Relaxed structures from a DFT study of Fe on In's site at the inversion domain boundary of the type IDB* on (10-10) in InN (P63mc)

They can include metastable forms and reference structures, such as a clean host or a free molecule. Learned potentials proposed many of the starting structures, and made any amorphous part.

A guest at one site (FeIn143N144, net moment 5 μB), relaxed in r2SCAN:
288
Lattice="10.6427 0 0 0 11.4441 0 0 0 36.9844" pbc="T T T"
In 7.095 0.01 0.971
In 0.019 0.051 0.981
In 3.529 0.051 0.981
N 0.127 3.506 1.048
N 3.422 3.506 1.048
N 7.095 3.558 0.982
In 0.023 5.694 0.984
In 3.525 5.694 0.984
In 7.095 5.731 0.971
N 0.007 9.318 0.974
N 3.541 9.318 0.974
N 7.095 9.28 0.972
N 5.321 0.706 1.989
N 8.869 0.706 1.988
N 1.774 0.865 1.988
Fe 1.774 2.859 1.986
In 5.293 2.874 1.989
In 8.898 2.874 1.989
N 1.774 6.445 1.988
N 5.309 6.414 1.981
N 8.882 6.414 1.981
In 1.774 8.601 1.986
In 5.312 8.592 1.982
In 8.879 8.592 1.982
N 1.774 3.509 3.879
In 1.774 0.049 4.011
In 5.321 0.008 4.035
In 8.87 0.008 4.034
N 5.322 3.568 4.032
N 8.868 3.568 4.032
In 1.774 5.697 4.007
In 5.32 5.737 4.036
In 8.87 5.737 4.036
N 1.774 9.317 4.024
N 5.318 9.28 4.032
N 8.872 9.28 4.032
N 0.001 0.704 5.049
N 3.547 0.704 5.049
In 0.018 2.868 5.003
In 3.53 2.868 5.004
In 7.095 2.865 5.04
N 0.015 6.415 5.044
N 3.533 6.415 5.044
In 0.011 8.588 5.039
In 3.537 8.588 5.039
In 7.095 8.59 5.047
N 7.095 0.697 5.053
N 7.095 6.424 5.055
In 0.002 0.012 7.102
In 3.545 0.012 7.102
In 7.095 0.013 7.11
N 0.01 3.567 7.063
N 3.538 3.567 7.063
N 7.095 3.568 7.09
In 0.004 5.733 7.103
In 3.543 5.733 7.103
In 7.095 5.732 7.111
N 0.001 9.29 7.09
N 3.546 9.29 7.09
N 7.095 9.291 7.097
N 1.774 0.685 8.099
N 5.318 0.687 8.096
N 8.872 0.687 8.096
In 1.774 2.891 8.084
In 5.313 2.893 8.078
In 8.877 2.893 8.078
N 1.774 6.409 8.102
N 5.318 6.407 8.098
N 8.873 6.407 8.098
In 1.774 8.616 8.095
In 5.319 8.615 8.093
In 8.871 8.615 8.093
N 1.774 2.879 10.247
N 5.318 2.881 10.243
N 8.872 2.881 10.243
In 1.774 0.671 10.26
In 5.32 0.673 10.257
In 8.87 0.673 10.257
In 1.774 6.392 10.262
In 5.32 6.391 10.26
In 8.87 6.391 10.26
N 1.774 8.599 10.257
N 5.321 8.598 10.255
N 8.869 8.598 10.254
In 0 3.552 11.244
In 3.547 3.552 11.244
In 7.095 3.551 11.237
In -0.001 9.275 11.248
In 3.548 9.275 11.248
In 7.095 9.275 11.245
N 0 5.717 11.264
N 3.547 5.717 11.264
N 7.095 5.717 11.261
N -0.001 11.441 11.262
N 3.548 11.441 11.262
N 7.095 11.442 11.259
In 0 0.698 13.313
In 3.547 0.698 13.313
In 7.095 0.698 13.31
N 0 2.866 13.303
N 3.547 2.866 13.303
N 7.095 2.867 13.298
In 0 6.42 13.314
In 3.547 6.42 13.314
In 7.095 6.42 13.311
N 0 8.588 13.306
N 3.547 8.588 13.306
N 7.095 8.589 13.304
N 1.773 0.004 14.332
N 5.322 0.004 14.331
N 8.868 0.004 14.331
In 1.773 3.554 14.327
In 5.322 3.554 14.326
In 8.868 3.554 14.326
N 1.773 5.726 14.332
N 5.322 5.726 14.331
N 8.868 5.726 14.331
In 1.773 9.276 14.329
In 5.322 9.276 14.329
In 8.868 9.276 14.329
In 1.773 0.694 16.382
In 5.321 0.694 16.381
In 8.868 0.694 16.381
N 1.773 2.865 16.379
N 5.321 2.866 16.378
N 8.868 2.866 16.378
In 1.773 6.416 16.383
In 5.321 6.416 16.382
In 8.868 6.416 16.382
N 1.773 8.587 16.381
N 5.321 8.587 16.38
N 8.868 8.587 16.38
N -0.001 0.004 17.406
N 3.547 0.004 17.406
N 7.095 0.004 17.407
In -0.001 3.554 17.405
In 3.548 3.554 17.405
In 7.095 3.554 17.405
N -0.001 5.726 17.407
N 3.547 5.726 17.407
N 7.095 5.726 17.407
In -0.001 9.276 17.406
In 3.547 9.276 17.406
In 7.095 9.276 17.406
In -0.001 0.693 19.457
In 3.547 0.693 19.457
In 7.095 0.693 19.457
N -0.001 2.865 19.455
N 3.547 2.865 19.455
N 7.095 2.865 19.455
In -0.001 6.415 19.457
In 3.547 6.415 19.457
In 7.095 6.415 19.457
N 0 8.587 19.456
N 3.547 8.587 19.456
N 7.095 8.587 19.456
N 1.773 0.004 20.482
N 5.321 0.004 20.482
N 8.868 0.004 20.482
In 1.773 3.555 20.481
In 5.321 3.555 20.481
In 8.868 3.555 20.481
N 1.773 5.726 20.483
N 5.321 5.726 20.483
N 8.868 5.726 20.483
In 1.773 9.277 20.481
In 5.321 9.277 20.48
In 8.868 9.277 20.48
In 1.773 0.692 22.534
In 5.321 0.692 22.534
In 8.868 0.692 22.534
N 1.773 2.864 22.532
N 5.321 2.864 22.531
N 8.868 2.864 22.531
In 1.773 6.414 22.535
In 5.321 6.414 22.534
In 8.868 6.414 22.534
N 1.773 8.586 22.531
N 5.321 8.586 22.531
N 8.868 8.586 22.531
In -0.001 9.28 23.55
In 3.547 9.28 23.55
In 7.095 9.28 23.55
N -0.001 0.004 23.558
N 3.547 0.004 23.558
N 7.095 0.004 23.557
In -0.001 3.558 23.551
In 3.547 3.558 23.551
In 7.095 3.558 23.551
N -0.001 5.726 23.558
N 3.547 5.726 23.558
N 7.095 5.726 23.558
In -0.001 0.69 25.616
In 3.548 0.69 25.616
In 7.095 0.69 25.615
N 3.548 2.856 25.603
N 7.095 2.855 25.602
N 10.642 2.856 25.603
In -0.001 6.411 25.617
In 3.548 6.411 25.617
In 7.095 6.411 25.617
N -0.001 8.577 25.601
N 3.548 8.577 25.601
N 7.095 8.577 25.6
N 1.773 0.015 26.608
N 5.321 0.015 26.609
N 8.868 0.015 26.609
In 1.773 3.529 26.605
In 5.322 3.529 26.607
In 8.868 3.529 26.607
N 1.773 5.737 26.609
N 5.321 5.737 26.611
N 8.868 5.737 26.611
In 1.773 9.252 26.602
In 5.321 9.252 26.603
In 8.868 9.252 26.603
In 1.773 0.034 28.77
In 5.322 0.034 28.771
In 8.867 0.034 28.771
N 1.774 3.548 28.768
N 5.323 3.549 28.77
N 8.866 3.549 28.77
In 1.773 5.756 28.771
In 5.322 5.756 28.773
In 8.868 5.756 28.773
N 1.774 9.271 28.764
N 5.322 9.271 28.765
N 8.868 9.271 28.765
N -0.001 0.709 29.772
N 3.548 0.709 29.772
N 7.095 0.709 29.776
In -0.001 2.874 29.761
In 3.548 2.874 29.761
In 7.095 2.875 29.771
N 0 6.431 29.773
N 3.547 6.431 29.773
N 7.095 6.43 29.778
In 0 8.596 29.757
In 3.547 8.596 29.757
In 7.095 8.596 29.76
In -0.001 0.006 31.822
In 3.548 0.006 31.822
In 7.095 0.007 31.827
N -0.001 3.559 31.82
N 3.548 3.559 31.82
N 7.095 3.557 31.834
In 0 5.727 31.823
In 3.547 5.727 31.823
In 7.095 5.726 31.83
N -0.001 9.282 31.814
N 3.548 9.282 31.814
N 7.095 9.282 31.818
N 1.774 0.7 32.838
N 5.32 0.701 32.843
N 8.87 0.701 32.843
In 1.774 2.871 32.843
N 1.774 6.424 32.839
N 5.319 6.421 32.845
N 8.871 6.421 32.845
In 1.774 8.595 32.836
In 5.32 8.593 32.839
In 8.87 8.593 32.839
In 5.315 2.873 32.855
In 8.875 2.873 32.856
In 1.774 0.006 34.887
In 5.317 0.009 34.893
In 8.873 0.009 34.893
N 1.774 3.568 34.889
N 5.306 3.558 34.915
N 8.884 3.558 34.915
In 1.774 5.736 34.889
In 5.317 5.731 34.896
In 8.873 5.731 34.896
N 1.774 9.278 34.887
N 5.317 9.281 34.889
N 8.873 9.281 34.889
N 0.004 0.705 35.909
N 3.543 0.705 35.909
N 7.095 0.698 35.908
In 0.025 2.873 35.944
In 3.523 2.873 35.944
In 7.095 2.868 35.916
N 0.003 6.416 35.926
N 3.545 6.416 35.926
N 7.095 6.422 35.908
In 0.002 8.593 35.92
In 3.545 8.593 35.92
In 7.095 8.593 35.907

A guest at one site (FeIn143N144, net moment 5 μB), relaxed in r2SCAN:
288
Lattice="10.6427 0 0 0 11.4441 0 0 0 36.9844" pbc="T T T"
In -0.001 0.001 0.974
In 3.549 0.001 0.974
In 7.095 0.002 0.977
N 7.095 3.549 0.995
N 0 3.55 0.981
N 3.548 3.55 0.981
In 0 5.721 0.98
In 3.547 5.721 0.98
In 7.095 5.721 0.986
N 0 9.273 0.975
N 3.548 9.273 0.975
N 7.095 9.273 0.979
N 1.774 0.687 1.997
N 5.321 0.69 1.999
N 8.869 0.69 1.999
In 1.774 2.858 2.006
In 5.315 2.861 2.018
In 8.875 2.861 2.018
N 1.774 6.412 2.004
N 5.319 6.408 2.01
N 8.871 6.408 2.009
In 1.774 8.582 1.998
In 5.32 8.58 2
In 8.87 8.58 2
In 5.32 -0.001 4.048
In 8.871 -0.001 4.048
N 1.774 9.265 4.05
N 5.316 9.27 4.05
N 8.874 9.27 4.05
In 1.774 11.439 4.045
N 5.306 3.547 4.077
N 8.885 3.547 4.077
N 1.774 3.555 4.051
In 1.774 5.724 4.055
In 5.316 5.72 4.063
In 8.874 5.72 4.063
N 0.001 0.693 5.058
N 3.547 0.693 5.058
N 7.095 0.686 5.066
In 0.025 2.858 5.102
In 3.522 2.858 5.102
In 7.095 2.853 5.071
N 0.003 6.397 5.097
N 3.544 6.397 5.097
N 7.095 6.411 5.073
In 0.002 8.57 5.073
In 3.546 8.57 5.073
In 7.095 8.577 5.059
In 0.004 0.034 7.116
In 3.544 0.034 7.116
In 7.095 0.003 7.123
N 7.095 3.561 7.12
In 7.095 5.728 7.13
N 0.005 9.314 7.11
N 3.543 9.314 7.11
N 7.095 9.279 7.11
N 0.133 3.493 7.195
N 3.415 3.493 7.196
In 0.03 5.676 7.152
In 3.518 5.676 7.152
N 5.322 0.689 8.105
N 8.868 0.689 8.105
N 1.774 0.816 8.055
Fe 1.774 2.827 8.113
In 5.292 2.895 8.102
In 8.898 2.895 8.102
N 1.774 6.437 8.114
N 5.306 6.39 8.109
N 8.885 6.39 8.109
In 1.774 8.622 8.102
In 5.312 8.607 8.098
In 8.879 8.607 8.098
N 1.774 2.95 10.104
In 1.774 0.731 10.219
In 5.325 0.679 10.264
In 8.865 0.679 10.264
N 5.322 2.884 10.26
N 8.868 2.884 10.26
In 1.774 6.401 10.266
In 5.318 6.397 10.271
In 8.872 6.397 10.271
N 1.774 8.61 10.261
N 5.317 8.605 10.259
N 8.873 8.605 10.259
N 0.018 0.023 11.24
N 3.529 0.023 11.24
In 0.018 3.561 11.208
In 3.53 3.561 11.208
In 7.095 3.563 11.245
In 0.006 9.296 11.242
In 3.542 9.296 11.242
In 7.095 9.276 11.245
N 0.004 5.723 11.267
N 3.544 5.723 11.267
N 7.095 5.727 11.268
N 7.095 11.442 11.264
In 0.006 0.712 13.299
In 3.542 0.712 13.299
In 7.095 0.709 13.311
N 0.011 2.88 13.274
N 3.537 2.88 13.274
N 7.095 2.876 13.301
In 0.001 6.433 13.311
In 3.547 6.433 13.311
In 7.095 6.43 13.317
N 0.001 8.603 13.299
N 3.547 8.603 13.299
N 7.095 8.598 13.305
N 1.774 0.015 14.324
N 5.316 0.016 14.32
N 8.875 0.016 14.32
In 1.774 3.568 14.316
In 5.314 3.563 14.31
In 8.877 3.563 14.31
N 1.774 5.739 14.33
N 5.319 5.734 14.328
N 8.872 5.734 14.328
In 1.774 9.287 14.325
In 5.32 9.287 14.324
In 8.87 9.287 14.324
In 1.774 0.704 16.374
In 5.319 0.704 16.372
In 8.872 0.704 16.372
N 1.774 2.875 16.367
N 5.318 2.875 16.364
N 8.873 2.875 16.364
In 1.774 6.426 16.38
In 5.321 6.424 16.378
In 8.87 6.424 16.378
N 1.774 8.597 16.375
N 5.321 8.596 16.375
N 8.87 8.596 16.374
N 0.001 0.013 17.399
N 3.547 0.013 17.399
N 7.095 0.013 17.394
In 0.001 3.563 17.396
In 3.547 3.563 17.396
In 7.095 3.561 17.389
N 0 5.734 17.403
N 3.548 5.734 17.403
N 7.095 5.733 17.4
In 0 9.285 17.401
In 3.548 9.285 17.401
In 7.095 9.285 17.399
In 0 0.7 19.45
In 3.548 0.7 19.45
In 7.095 0.7 19.446
N 0 2.871 19.446
N 3.548 2.871 19.446
N 7.095 2.872 19.441
N 0 8.593 19.45
N 3.548 8.593 19.45
N 7.095 8.593 19.448
In 0 6.422 19.452
In 3.548 6.422 19.452
In 7.095 6.421 19.45
N 1.774 0.01 20.475
N 5.322 0.01 20.473
N 8.868 0.01 20.473
In 1.774 3.56 20.473
In 5.322 3.56 20.471
In 8.868 3.56 20.471
N 1.774 5.731 20.477
N 5.322 5.731 20.476
N 8.869 5.731 20.476
In 1.774 9.283 20.475
In 5.322 9.283 20.474
In 8.869 9.283 20.474
In 1.774 0.696 22.527
In 5.322 0.696 22.526
In 8.869 0.696 22.526
N 1.774 2.868 22.523
N 5.322 2.868 22.521
N 8.869 2.868 22.521
In 1.774 6.418 22.529
In 5.322 6.418 22.528
In 8.869 6.418 22.528
N 1.774 8.59 22.524
N 5.322 8.59 22.524
N 8.869 8.59 22.524
In 0 3.561 23.542
In 3.548 3.561 23.542
In 7.095 3.561 23.542
In 0 9.283 23.543
In 3.548 9.283 23.543
In 7.095 9.283 23.543
N 0 0.007 23.55
N 3.548 0.007 23.55
N 7.095 0.007 23.55
N 0 5.729 23.551
N 3.548 5.729 23.551
N 7.095 5.729 23.551
In 0 0.691 25.609
In 3.548 0.691 25.609
In 7.095 0.691 25.609
N 0 2.857 25.593
N 3.548 2.857 25.593
N 7.095 2.857 25.593
In 0 6.413 25.61
In 3.548 6.413 25.61
In 7.095 6.413 25.61
N 0 8.578 25.593
N 3.548 8.578 25.593
N 7.095 8.579 25.593
N 1.774 0.016 26.603
N 5.322 0.016 26.603
N 8.869 0.016 26.603
In 1.774 3.53 26.597
In 5.322 3.53 26.597
In 8.869 3.53 26.597
N 1.774 5.738 26.604
N 5.322 5.738 26.604
N 8.869 5.738 26.604
In 1.774 9.252 26.597
In 5.321 9.252 26.597
In 8.869 9.252 26.597
In 1.774 0.032 28.765
In 5.321 0.032 28.765
In 8.869 0.032 28.765
N 1.774 3.546 28.76
N 5.322 3.546 28.759
N 8.869 3.546 28.759
In 1.774 5.754 28.767
In 5.322 5.754 28.766
In 8.869 5.754 28.766
N 1.774 9.268 28.759
N 5.321 9.268 28.759
N 8.869 9.268 28.759
N 0 0.706 29.768
N 3.548 0.706 29.768
N 7.095 0.706 29.768
In 0 2.872 29.754
In 3.548 2.872 29.754
In 7.095 2.872 29.754
N 0 6.427 29.77
N 3.548 6.427 29.77
N 7.095 6.428 29.77
In 0 8.593 29.752
In 3.548 8.593 29.752
In 7.095 8.593 29.752
In 0 0.001 31.819
In 3.548 0.001 31.819
In 7.095 0.001 31.818
N -0.001 3.555 31.813
N 3.549 3.555 31.813
N 7.095 3.555 31.813
In 0 5.723 31.821
In 3.548 5.723 31.821
In 7.095 5.723 31.82
N 0 9.277 31.811
N 3.548 9.277 31.811
N 7.095 9.277 31.811
N 1.774 0.695 32.837
N 5.322 0.695 32.837
N 8.869 0.695 32.837
In 1.774 2.867 32.837
In 5.322 2.867 32.838
In 8.868 2.867 32.838
N 1.774 6.417 32.839
N 5.322 6.416 32.84
N 8.869 6.416 32.84
In 1.774 8.589 32.834
In 5.322 8.589 32.835
In 8.869 8.589 32.835
In 1.774 0.002 34.886
In 5.322 0.003 34.887
In 8.868 0.003 34.887
N 1.774 3.553 34.889
N 5.324 3.553 34.891
N 8.867 3.553 34.891
In 1.774 5.724 34.889
In 5.322 5.724 34.891
In 8.868 5.724 34.891
N 1.774 9.275 34.885
N 5.322 9.275 34.886
N 8.868 9.275 34.886
N 0 0.692 35.91
N 3.548 0.692 35.91
N 7.095 0.693 35.913
In -0.001 2.863 35.915
In 3.548 2.863 35.915
In 7.095 2.864 35.924
N 0 6.413 35.914
N 3.548 6.413 35.914
N 7.095 6.412 35.919
In 0 8.585 35.91
In 3.548 8.585 35.91
In 7.095 8.584 35.913

A guest at one site (FeIn143N144, net moment 5 μB), relaxed in r2SCAN:
288
Lattice="10.6427 0 0 0 11.4441 0 0 0 36.9844" pbc="T T T"
In 0 0.013 0.988
In 3.54 0.015 0.993
In 7.103 0.015 0.993
N 0 3.565 0.975
N 3.545 3.563 0.979
N 7.099 3.563 0.979
In 0 5.736 0.975
In 3.546 5.736 0.977
In 7.097 5.736 0.977
N 0 9.286 0.977
N 3.545 9.288 0.979
N 7.098 9.288 0.979
N 1.765 0.702 2.03
N 5.322 0.703 2.005
N 8.879 0.702 2.03
In 1.77 2.874 2.004
In 5.322 2.873 1.997
In 8.873 2.874 2.004
N 1.773 6.425 2.002
N 5.322 6.427 1.996
N 8.871 6.425 2.002
In 1.772 8.597 2.005
In 5.322 8.598 1.998
In 8.871 8.597 2.005
N 5.322 3.571 4.044
In 5.322 5.742 4.047
N 5.322 9.287 4.049
In 1.757 0.018 4.09
In 5.322 0.015 4.056
In 8.887 0.018 4.09
N 1.761 3.562 4.054
N 8.883 3.562 4.054
In 1.764 5.739 4.053
In 8.879 5.739 4.053
N 1.774 9.294 4.051
N 8.869 9.294 4.051
N 3.548 0.712 5.07
N 7.096 0.712 5.07
In 0 2.837 5.082
In 3.547 2.877 5.056
In 7.096 2.877 5.056
N 3.545 6.424 5.066
N 7.098 6.423 5.066
N 0 6.459 5.072
In 0 8.63 5.084
In 3.547 8.592 5.064
In 7.097 8.592 5.064
N 0 0.654 5.217
Fe 0 0.006 7.118
In 3.519 0.024 7.121
In 7.125 0.024 7.121
N 0 3.6 7.102
N 3.535 3.568 7.111
N 7.109 3.568 7.111
In 3.537 5.74 7.124
In 7.107 5.74 7.124
In 0 5.754 7.119
N 3.548 9.306 7.111
N 7.095 9.306 7.111
N 0 9.455 7.108
N 1.644 0.629 8.037
N 8.999 0.629 8.037
N 5.322 0.691 8.095
In 1.751 2.858 8.077
In 5.322 2.9 8.097
In 8.893 2.858 8.077
N 5.322 6.409 8.102
N 1.768 6.459 8.094
N 8.876 6.459 8.094
In 5.322 8.622 8.104
In 1.753 8.674 8.1
In 8.89 8.674 8.1
In 1.754 0.638 10.223
In 8.889 0.638 10.223
N 1.772 2.844 10.236
N 8.871 2.844 10.236
In 5.322 0.67 10.257
N 5.322 2.877 10.257
In 1.771 6.407 10.252
In 5.322 6.382 10.262
In 8.872 6.407 10.252
N 1.77 8.612 10.26
N 5.322 8.589 10.264
N 8.873 8.612 10.26
In 0 3.538 11.227
In 3.537 3.541 11.233
In 7.106 3.541 11.233
N 0 5.707 11.249
In 3.549 9.271 11.249
In 7.094 9.271 11.249
N 3.538 11.437 11.24
N 7.105 11.437 11.24
N 3.539 5.709 11.253
N 7.104 5.709 11.253
In 0 9.272 11.264
N 0 11.432 11.266
In 0 0.698 13.308
In 3.542 0.693 13.296
In 7.101 0.693 13.296
N 0 2.865 13.292
N 3.545 2.86 13.293
N 7.098 2.86 13.293
In 0 6.406 13.305
In 3.546 6.412 13.305
In 7.097 6.412 13.305
N 0 8.574 13.312
N 3.547 8.581 13.304
N 7.096 8.581 13.304
N 5.321 0 14.312
In 1.773 3.548 14.321
In 5.321 3.546 14.314
In 8.869 3.548 14.321
N 1.774 5.719 14.327
N 5.321 5.719 14.322
N 8.869 5.719 14.327
In 1.774 9.269 14.329
In 5.321 9.271 14.324
In 8.869 9.269 14.329
N 1.774 11.442 14.324
N 8.869 11.442 14.324
In 1.774 0.689 16.375
In 5.321 0.689 16.367
In 8.868 0.689 16.375
N 1.773 2.86 16.372
N 5.321 2.86 16.368
N 8.869 2.86 16.372
In 1.773 6.411 16.376
In 5.321 6.41 16.373
In 8.869 6.411 16.376
N 1.774 8.582 16.379
N 5.321 8.582 16.375
N 8.868 8.582 16.379
N 0 -0.001 17.4
N 3.55 -0.001 17.398
N 7.093 -0.001 17.398
In 0 3.549 17.399
In 3.548 3.549 17.396
In 7.094 3.549 17.396
N 0 5.721 17.401
N 3.548 5.721 17.4
N 7.094 5.721 17.4
In 0 9.272 17.402
In 3.548 9.272 17.401
In 7.094 9.272 17.401
In 3.548 0.689 19.448
In 7.094 0.689 19.448
N 0 2.861 19.449
N 3.548 2.861 19.447
N 7.095 2.861 19.447
In 3.548 6.411 19.45
In 7.095 6.411 19.45
In 0 0.689 19.45
In 0 6.411 19.451
N 0 8.583 19.452
N 3.548 8.583 19.451
N 7.095 8.583 19.451
N 1.774 0.001 20.475
N 5.321 0 20.476
N 8.868 0.001 20.475
In 1.774 3.551 20.473
In 5.321 3.551 20.473
In 8.868 3.551 20.473
N 1.774 5.722 20.476
N 5.321 5.722 20.476
N 8.868 5.722 20.476
In 1.774 9.273 20.475
In 5.321 9.273 20.476
In 8.868 9.273 20.475
In 1.774 0.689 22.527
In 5.321 0.689 22.527
In 8.868 0.689 22.527
N 1.774 2.861 22.524
N 5.321 2.861 22.524
N 8.868 2.861 22.524
In 1.774 6.411 22.528
In 5.321 6.411 22.528
In 8.868 6.411 22.528
N 1.774 8.583 22.526
N 5.321 8.583 22.526
N 8.869 8.583 22.526
In 0 3.556 23.543
In 3.547 3.556 23.543
In 7.095 3.556 23.543
In 0 9.278 23.544
In 3.547 9.278 23.545
In 7.095 9.278 23.545
N 0 0.002 23.552
N 3.547 0.002 23.552
N 7.095 0.002 23.552
N 0 5.724 23.552
N 3.547 5.724 23.552
N 7.095 5.724 23.552
In 0 0.688 25.61
In 3.547 0.688 25.61
In 7.095 0.688 25.61
N 0 2.854 25.595
N 3.547 2.854 25.595
N 7.095 2.854 25.595
In 0 6.41 25.61
In 3.547 6.41 25.61
In 7.095 6.41 25.61
N 0 8.577 25.596
N 3.547 8.576 25.596
N 7.095 8.576 25.596
N 1.774 0.015 26.605
N 5.321 0.015 26.605
N 8.869 0.015 26.605
In 1.774 3.529 26.598
In 5.321 3.529 26.598
In 8.869 3.529 26.598
N 1.774 5.736 26.603
N 5.321 5.736 26.603
N 8.869 5.736 26.603
In 1.774 9.251 26.599
In 5.321 9.251 26.599
In 8.869 9.251 26.599
In 1.774 0.034 28.767
In 5.321 0.034 28.767
In 8.868 0.034 28.767
N 1.774 3.548 28.76
N 5.321 3.548 28.76
N 8.868 3.548 28.76
In 1.774 5.756 28.766
In 5.321 5.756 28.766
In 8.869 5.756 28.766
N 1.774 9.27 28.761
N 5.321 9.27 28.761
N 8.869 9.27 28.761
N 0 0.708 29.77
N 3.548 0.708 29.772
N 7.095 0.708 29.772
In 0 2.874 29.754
In 3.548 2.874 29.754
In 7.095 2.874 29.754
N 0 6.431 29.768
N 3.548 6.431 29.768
N 7.095 6.431 29.768
In 0 8.596 29.754
In 3.548 8.597 29.755
In 7.095 8.597 29.755
In 0 0.007 31.822
In 3.548 0.007 31.824
In 7.094 0.007 31.824
N 0 3.561 31.811
N 3.548 3.56 31.812
N 7.094 3.56 31.812
In 0 5.729 31.819
In 3.548 5.729 31.82
In 7.095 5.729 31.82
N 0 9.283 31.812
N 3.548 9.283 31.813
N 7.095 9.283 31.813
N 1.774 0.701 32.842
N 5.321 0.701 32.847
N 8.869 0.701 32.842
In 1.774 2.873 32.835
In 5.321 2.873 32.838
In 8.869 2.873 32.835
N 1.774 6.424 32.837
N 5.321 6.424 32.839
N 8.869 6.424 32.837
In 1.774 8.596 32.836
In 5.321 8.596 32.838
In 8.869 8.596 32.836
In 1.774 0.012 34.893
In 5.322 0.013 34.9
In 8.869 0.012 34.893
N 1.774 3.563 34.886
N 5.322 3.562 34.89
N 8.869 3.563 34.886
In 1.774 5.734 34.887
In 5.322 5.734 34.89
In 8.869 5.734 34.887
N 1.774 9.285 34.887
N 5.322 9.286 34.89
N 8.869 9.285 34.887
N 0 0.702 35.921
N 3.545 0.701 35.924
N 7.098 0.701 35.924
In 0 2.873 35.911
In 3.546 2.873 35.914
In 7.097 2.873 35.914
N 0 6.425 35.91
N 3.547 6.425 35.912
N 7.096 6.425 35.912
In 0 8.596 35.912
In 3.547 8.597 35.914
In 7.096 8.597 35.914
